Relaxed crystal structures

Li2Sr3Ni5N4 (Immm), relaxed in r2SCAN:
{"group": "Immm", "cell": {"a": 4.023, "b": 7.004, "c": 16.266}, "sites": [["Li", "4i", 0, 0, 0.4021], ["Sr", "2b", 0, 0.5, 0.5], ["Sr", "4j", 0.5, 0, 0.2232], ["Ni", "2d", 0.5, 0, 0.5], ["Ni", "8l", 0, 0.2481, 0.1171], ["N", "4i", 0, 0, 0.1173], ["N", "4j", 0.5, 0, 0.3861]]}

Sr3FeN3 (P63/m), relaxed in r2SCAN:
{"group": "P6_3/m", "cell": {"a": 7.612, "c": 5.283}, "sites": [["Sr", "6h", 0.36, 0.2753, 0.25], ["Fe", "2c", "1/3", "2/3", 0.25], ["N", "6h", 0.1171, 0.4284, 0.25]]}

SrCoNi4 (Cmmm), relaxed in r2SCAN:
{"group": "Cmmm", "cell": {"a": 5.177, "b": 8.558, "c": 3.892}, "sites": [["Sr", "2a", 0, 0, 0], ["Co", "2c", 0.5, 0, 0.5], ["Ni", "4f", 0.25, 0.25, 0.5], ["Ni", "4i", 0, 0.3395, 0]]}

SrCoPd4 (Cmmm), relaxed in r2SCAN:
{"group": "Cmmm", "cell": {"a": 5.563, "b": 8.933, "c": 4.359}, "sites": [["Sr", "2a", 0, 0, 0], ["Co", "2c", 0.5, 0, 0.5], ["Pd", "4f", 0.25, 0.25, 0.5], ["Pd", "4i", 0, 0.3443, 0]]}

SrCoRh2Pd2 (Cmmm), relaxed in r2SCAN:
{"group": "Cmmm", "cell": {"a": 5.401, "b": 8.874, "c": 4.377}, "sites": [["Sr", "2a", 0, 0, 0], ["Co", "2c", 0.5, 0, 0.5], ["Rh", "4f", 0.25, 0.25, 0.5], ["Pd", "4i", 0, 0.3386, 0]]}

SrCa2MnN3 (P21/m), relaxed in r2SCAN:
{"group": "P2_1/m", "cell": {"a": 7.368, "b": 5.065, "c": 7.535, "beta": 122.17}, "sites": [["Sr", "2e", 0.3416, 0.25, 0.2562], ["Ca", "2e", 0.7181, 0.25, 0.0955], ["Ca", "2e", 0.916, 0.25, 0.6266], ["Mn", "2e", 0.3326, 0.25, 0.6643], ["N", "2e", 0.1002, 0.25, 0.4118], ["N", "2e", 0.5885, 0.25, 0.7087], ["N", "2e", 0.2983, 0.25, 0.8784]]}

LiSr2CoN2 (P42/mnm), relaxed in r2SCAN:
{"group": "P4_2/mnm", "cell": {"a": 5.38, "c": 7.329}, "sites": [["Co", "2a", 0, 0, 0], ["Li", "2b", 0, 0, 0.5], ["Sr", "4d", 0, 0.5, 0.25], ["N", "4f", 0.2356, 0.2356, 0]]}

Sr2NiCoN2 (P42/mnm), relaxed in r2SCAN:
{"group": "P4_2/mnm", "cell": {"a": 5.075, "c": 7.779}, "sites": [["Co", "2a", 0, 0, 0], ["Ni", "2b", 0, 0, 0.5], ["Sr", "4d", 0, 0.5, 0.25], ["N", "4f", 0.2467, 0.2467, 0]]}

SrMnCuGe2 (P42/mmc), relaxed in r2SCAN:
{"group": "P4_2/mmc", "cell": {"a": 4.269, "c": 10.65}, "sites": [["Sr", "2c", 0, 0.5, 0], ["Mn", "2e", 0, 0, 0.25], ["Cu", "2f", 0.5, 0.5, 0.25], ["Ge", "4i", 0, 0.5, 0.3755]]}

SrMnCuGe2 (I-4m2), relaxed in r2SCAN:
{"group": "I-4m2", "cell": {"a": 4.273, "c": 10.658}, "sites": [["Sr", "2a", 0, 0, 0], ["Mn", "2c", 0, 0.5, 0.25], ["Cu", "2d", 0, 0.5, 0.75], ["Ge", "4e", 0, 0, 0.3759]]}

SrMnZnGe2 (I-4m2), relaxed in r2SCAN:
{"group": "I-4m2", "cell": {"a": 4.287, "c": 11.007}, "sites": [["Sr", "2a", 0, 0, 0], ["Mn", "2c", 0, 0.5, 0.25], ["Zn", "2d", 0, 0.5, 0.75], ["Ge", "4e", 0, 0, 0.3796]]}

Sr5Mn5Zn4Ge10 (I-4), relaxed in r2SCAN:
{"group": "I-4", "cell": {"a": 9.674, "c": 10.776}, "sites": [["Sr", "2c", 0, 0.5, 0.25], ["Sr", "8g", 0.1975, 0.9012, 0.245], ["Mn", "2b", 0, 0, 0.5], ["Mn", "8g", 0.3007, 0.1009, 0.0012], ["Zn", "8g", 0.4013, 0.7993, -0.0047], ["Ge", "8g", 0.0983, 0.1968, 0.1264], ["Ge", "8g", 0.3004, 0.6026, 0.1328], ["Ge", "4f", 0, 0.5, 0.8706]]}
